Relaxed structures from a DFT study of interstitial H in amorphous In-Zn oxide (In:Zn = 5:1)

They can include metastable forms and reference structures, such as a clean host or a free molecule. Learned potentials proposed many of the starting structures, and made any amorphous part.

A periodic cell (HIn60O102Zn12, charge -1), relaxed in r2SCAN:
175
Lattice="13.3101 0 0 0 13.3101 0 0 0 13.3101" pbc="T T T"
O 12.574 5.49 0.023
O 1.901 4.685 0.068
O 4.314 7.203 0.051
O 12.12 12.608 0.101
In 2.624 8.738 0.219
In 12.687 10.274 0.315
O 6.637 0.374 0.504
In 9.845 2.483 0.536
O 2.899 12.677 0.491
In 5.631 2.279 0.551
H 12.169 8.351 0.668
In 8.027 5.169 0.768
O 8.037 8.804 0.849
O 0.257 1.904 0.923
Zn 11.379 6.898 0.885
In 5.82 8.549 0.872
O 3.499 2.286 0.997
O 9.629 12.079 1.012
In 13.29 3.939 1.199
In 3.522 5.556 1.219
O 7.721 3.15 1.328
O 1.212 10.015 1.302
In 1.982 0.936 1.484
O 4.064 9.538 1.603
In 9.533 10.158 1.747
O 9.564 6.126 1.837
In 8.032 13.08 1.885
O 11.239 3.473 1.953
O 6.687 6.242 1.952
In 2.989 11.297 2.026
In 11.403 12.828 2.031
O 9.876 1.096 2.165
O 2.529 7.283 2.196
O 11.823 10.773 2.289
O 7.727 11.163 2.642
O 5.485 1.963 2.724
O 1.25 12.466 2.71
O 1.052 4.673 2.842
O 12.079 6.569 2.816
In 8.132 7.627 2.767
O 4.207 4.863 3.017
O 6.111 8.642 3.015
O 9.794 8.763 3.223
In 10.697 5.018 3.318
In 0.827 6.764 3.334
In 7.499 2.758 3.371
In 0.338 10.425 3.367
O 2.002 1.837 3.492
In 3.824 2.94 3.547
O 4.497 11.912 3.455
In 3.861 8.458 3.556
O 12.143 0.41 3.778
O 7.56 0.707 3.759
In 10.891 2.104 3.803
In 6.006 5.648 3.841
O 2.405 10.056 3.813
In 6.31 10.56 3.988
In 5.43 0.315 4.083
O 9.292 3.521 4.179
O 13.26 8.568 4.221
In 11.313 7.959 4.426
In 0.819 0.115 4.503
In 0.84 3.449 4.518
O 12.109 3.736 4.595
O 6.339 3.811 4.705
O 7.628 6.802 4.67
O 4.736 6.932 4.891
O 9.654 11.756 4.978
O 10.681 6.013 5.2
O 1.786 6.575 5.197
O 4.729 9.661 5.249
O 13.121 11.54 5.201
O 4.578 1.713 5.401
O 2.74 3.695 5.448
In 3.295 11.153 5.396
O 6.362 12.296 5.427
O 10.12 1.131 5.538
O 2.456 12.987 5.693
In 8.302 13.288 5.653
Zn 6.185 8.008 5.778
O 7.213 9.708 5.848
In 11.364 12.632 5.763
O 0.559 1.812 5.922
In 3.509 5.581 6.039
O 10.018 8.437 6.05
Zn 9.275 2.984 6.192
Zn 11.836 4.812 6.319
In 8.93 6.56 6.33
In 2.666 1.66 6.383
In 9.157 10.319 6.378
In 5.917 2.867 6.607
O 7.718 1.792 6.687
In 1.565 7.97 6.738
O 1.95 10.056 6.723
Zn 13.204 10.37 6.849
O 8.291 4.677 7.127
O 12.827 8.286 7.076
O 5.078 4.651 7.19
In 6.199 11.035 7.179
O 10.903 3.328 7.265
Zn 12.402 1.936 7.404
O 3.342 7.094 7.429
O 7.128 7.295 7.431
O 11.255 10.759 7.36
O 8.14 11.993 7.463
O 11.951 0.083 7.6
O 13.256 5.05 7.609
O 4.311 11.826 7.562
In 10.912 8.696 8.013
O 10.655 6.511 8.159
O 3.138 1.429 8.308
O 8.983 9.475 8.434
In 6.472 5.553 8.492
In 2.509 11.004 8.52
Zn 7.731 1.404 8.642
O 5.796 1.771 8.642
In 9.746 4.584 8.693
In 12.832 6.711 8.774
O 0.396 10.87 8.896
In 4.577 0.061 9.031
O 0.183 2.154 9.052
O 1.336 7.847 9.129
Zn 12.984 3.927 9.245
In 7.281 8.42 9.242
O 6.504 10.38 9.241
In 11.933 12.041 9.165
In 3.475 7.515 9.433
O 3.64 9.594 9.525
In 8.51 11.39 9.536
O 8.639 2.867 9.645
O 8.272 5.656 9.825
O 5.611 7.188 9.835
O 8.487 0.189 9.894
In 1.85 1.378 9.931
O 12.001 8.45 9.906
O 2.734 12.546 9.947
O 11.113 3.766 10.042
Zn 4.981 2.718 10.224
O 5.763 4.463 10.171
O 10.512 10.986 10.332
O 13.108 5.457 10.521
In 0.623 9.277 10.482
In 10.184 1.811 10.636
O 5.53 12.601 10.727
O 11.527 0.196 10.757
O 3.237 2.578 10.915
O 3.116 6.099 10.913
In 4.922 10.549 10.938
O 8.493 8.588 10.992
In 7.583 3.933 11.15
In 10.558 8.863 11.318
Zn 8.598 6.698 11.471
In 5.069 5.922 11.695
O 8.214 11.559 11.746
In 7.226 0.213 11.761
O 1.261 0.624 11.765
O 6.376 2.239 11.772
In 11.284 4.86 11.818
O 0.239 10.841 11.773
In 1.227 6.016 11.904
In 2.05 12.013 11.994
O 10.434 6.839 12.133
O 3.178 10.294 12.144
O 1.141 8.049 12.207
In 10.262 12.181 12.211
O 7.105 5.828 12.339
O 5.968 9.424 12.299
O 9.279 0.956 12.416
In 12.733 1.039 12.441
O 11.477 2.669 12.413
Zn 7.826 9.81 12.437
O 9.253 4.147 12.556
Zn 3.102 3.26 12.651
O 10.629 10.074 12.979
O 4.78 4.339 13.197

A periodic cell (HIn60O102Zn12, charge -1), relaxed in HSE06:
175
Lattice="13.3101 0 0 0 13.3101 0 0 0 13.3101" pbc="T T T"
O 12.551 5.459 0.031
O 1.914 4.726 0.073
O 4.332 7.233 0.069
O 12.08 12.634 0.103
In 2.613 8.765 0.215
In 12.669 10.252 0.337
O 6.655 0.37 0.498
In 5.635 2.254 0.547
In 9.851 2.465 0.537
O 2.849 12.653 0.488
H 12.158 8.348 0.647
In 8.032 5.141 0.774
O 8.001 8.812 0.848
O 0.329 1.941 0.863
O 3.541 2.222 0.877
Zn 11.376 6.872 0.89
In 5.792 8.622 0.87
O 9.614 12.062 1.029
In 13.302 3.945 1.203
In 3.542 5.581 1.218
O 7.712 3.134 1.336
O 1.195 10.009 1.317
In 2.021 0.956 1.479
O 4.031 9.56 1.605
In 9.481 10.151 1.736
O 9.564 6.097 1.842
In 8.023 13.074 1.889
O 11.252 3.445 1.961
O 6.717 6.185 1.99
In 2.968 11.31 2.044
In 11.382 12.812 2.034
O 9.872 1.085 2.16
O 2.536 7.28 2.229
O 11.832 10.778 2.29
O 5.457 1.948 2.73
In 8.11 7.603 2.749
O 7.703 11.166 2.653
O 1.259 12.489 2.709
O 12.081 6.554 2.822
O 1.02 4.683 2.858
O 4.211 4.857 3.005
O 6.089 8.64 2.997
O 9.769 8.743 3.18
In 10.712 4.995 3.314
In 7.494 2.749 3.367
In 0.827 6.77 3.355
In 0.329 10.42 3.375
O 4.503 11.915 3.446
O 2.052 1.869 3.468
In 3.871 2.964 3.625
In 3.847 8.46 3.555
O 12.142 0.404 3.761
O 7.548 0.707 3.754
In 10.891 2.09 3.8
O 2.386 10.064 3.822
In 5.998 5.647 3.858
In 6.289 10.56 3.99
In 5.42 0.311 4.089
O 9.293 3.499 4.165
O 13.217 8.566 4.204
In 11.28 7.949 4.383
In 0.819 0.108 4.492
In 0.853 3.429 4.498
O 12.122 3.715 4.601
O 6.319 3.796 4.685
O 7.62 6.816 4.674
O 4.732 6.925 4.903
O 9.652 11.749 5.009
O 10.671 6.011 5.181
O 1.801 6.614 5.208
O 4.709 9.658 5.213
O 13.124 11.55 5.203
O 4.588 1.717 5.419
In 3.282 11.139 5.402
O 6.364 12.305 5.423
O 10.121 1.113 5.527
O 2.738 3.705 5.467
O 2.483 12.99 5.641
In 8.301 13.288 5.647
Zn 6.2 8.004 5.773
In 11.362 12.62 5.765
O 0.585 1.793 5.89
O 7.189 9.727 5.862
O 10.02 8.44 6.033
In 3.507 5.59 6.059
Zn 9.288 2.979 6.19
Zn 11.836 4.815 6.32
In 8.934 6.559 6.32
In 2.67 1.641 6.376
In 9.144 10.31 6.387
In 5.928 2.871 6.611
O 7.718 1.794 6.687
O 1.959 10.054 6.75
In 1.567 7.97 6.768
Zn 13.211 10.379 6.871
O 8.321 4.689 7.125
O 12.852 8.297 7.12
O 5.113 4.662 7.182
In 6.213 11.07 7.189
O 10.913 3.326 7.269
Zn 12.414 1.918 7.405
O 7.145 7.292 7.44
O 11.265 10.749 7.368
O 3.305 7.06 7.471
O 8.147 11.999 7.458
O 11.962 0.065 7.591
O 13.245 5.091 7.619
O 4.32 11.821 7.569
In 10.915 8.691 7.999
O 10.661 6.521 8.162
O 3.119 1.383 8.292
O 8.995 9.478 8.426
In 6.484 5.565 8.507
In 2.521 10.986 8.546
O 5.778 1.768 8.638
Zn 7.72 1.418 8.653
In 9.759 4.586 8.691
In 12.836 6.729 8.801
O 0.405 10.883 8.931
In 4.571 0.055 9.031
O 0.216 2.188 9.018
Zn 12.987 3.95 9.239
O 1.342 7.866 9.18
In 7.281 8.443 9.224
O 6.529 10.396 9.234
In 11.929 12.04 9.166
In 3.49 7.53 9.453
O 3.697 9.593 9.503
In 8.516 11.402 9.534
O 8.662 2.857 9.659
O 8.279 5.623 9.824
O 5.633 7.195 9.834
O 8.451 0.181 9.898
In 1.85 1.389 9.917
O 11.983 8.46 9.915
O 2.755 12.526 9.951
O 11.117 3.786 10.051
Zn 4.977 2.737 10.223
O 5.781 4.473 10.179
O 10.505 11.003 10.33
O 13.129 5.47 10.535
In 0.592 9.277 10.51
O 11.518 0.205 10.743
In 10.192 1.818 10.658
O 5.526 12.606 10.723
O 3.214 2.61 10.879
O 3.151 6.127 10.928
In 4.909 10.578 10.938
O 8.489 8.576 10.976
In 7.592 3.92 11.152
In 10.544 8.857 11.324
Zn 8.597 6.684 11.453
O 1.213 0.583 11.693
In 5.092 5.928 11.711
O 8.223 11.563 11.745
In 7.228 0.209 11.756
O 6.382 2.24 11.777
In 11.283 4.856 11.823
O 0.229 10.819 11.814
In 1.26 6.025 11.889
In 2.03 12.006 11.986
O 10.432 6.829 12.113
O 3.151 10.288 12.109
O 1.149 8.04 12.224
In 10.256 12.182 12.213
O 7.122 5.807 12.348
O 5.949 9.489 12.312
O 9.281 0.947 12.415
In 12.734 1.035 12.443
O 11.468 2.647 12.409
Zn 7.817 9.805 12.408
Zn 3.11 3.295 12.627
O 9.253 4.123 12.567
O 10.617 10.07 12.975
O 4.774 4.369 13.196
